Relaxed structures from a DFT study of the aqueous cleavage of the Si-O bond of Si(OSiH3)(CH3)2-OSiH3 (a cluster model of a low-k organosilicate) by HF with H3O⁺; 3 further explicit waters, its parts already together

They can include metastable forms and fragments. Learned potentials proposed many of the starting structures.

The reactants' complex (2 C, 1 F, 22 H, 6 O and 3 Si atoms, charge +1, singlet), relaxed in B3LYP-D4 in a continuum of water:
34
pbc="F F F"
C -2.774 -1.299 1.437
Si -1.56 -0.238 0.533
C -1.996 1.549 0.445
O -0.049 -0.382 1.215
Si 0.9 -1.651 1.723
O -1.381 -0.828 -1.028
Si -2.141 -1.987 -1.957
F 2.895 -0.804 -1.232
O 1.48 1.964 1.079
O 0.779 0.221 -2.235
O 3.744 0.826 0.261
O 0.959 2.606 -1.512
H -3.765 -1.25 0.956
H -2.456 -2.354 1.463
H -2.883 -0.948 2.476
H -1.278 2.105 -0.175
H -2.009 1.996 1.452
H -2.999 1.666 0.002
H 0.291 -2.266 2.926
H 2.231 -1.102 2.053
H 1.001 -2.663 0.647
H -2.018 -3.31 -1.303
H -1.459 -1.99 -3.268
H -3.571 -1.636 -2.114
H 1.591 -0.239 -1.855
H 0.873 1.21 1.248
H 2.954 1.29 0.66
H 1.413 2.55 1.849
H 0.849 1.243 -1.959
H -0.028 -0.168 -1.791
H 3.296 -0.083 -0.54
H 4.218 0.41 1
H 1.161 2.526 -0.546
H 1.731 3.037 -1.912

The products' complex (2 C, 1 F, 22 H, 6 O and 3 Si atoms, charge +1, singlet), relaxed in B3LYP-D4 in a continuum of water:
34
pbc="F F F"
C 3.05 -0.62 1.902
Si 1.331 -0.29 1.328
C 1.038 1.303 0.458
O 0.757 -1.554 0.427
Si 1.309 -2.932 -0.328
O -1.058 0.301 -2.496
Si 0.306 -0.139 -3.331
F 0.356 -0.288 2.653
O -2 2.591 -1.355
O -1.912 -1.083 -0.314
O -1.649 1.716 2.814
O -2.832 1.177 0.601
H 3.394 0.187 2.57
H 3.111 -1.576 2.447
H 3.735 -0.666 1.04
H -0.018 1.401 0.166
H 1.305 2.152 1.107
H 1.655 1.354 -0.453
H 2.685 -2.709 -0.826
H 0.386 -3.207 -1.45
H 1.294 -4.057 0.635
H 1.421 -0.456 -2.406
H 0.044 -1.325 -4.185
H 0.66 1.024 -4.174
H -1.281 3.195 -1.11
H -2.497 1.821 -0.137
H -1.57 1.863 -1.869
H -1.398 -0.289 -1.778
H -1.049 -1.354 0.067
H -2.468 -1.878 -0.339
H -2.242 1.655 3.58
H -0.977 1.022 2.949
H -2.368 1.407 1.488
H -2.517 0.257 0.319
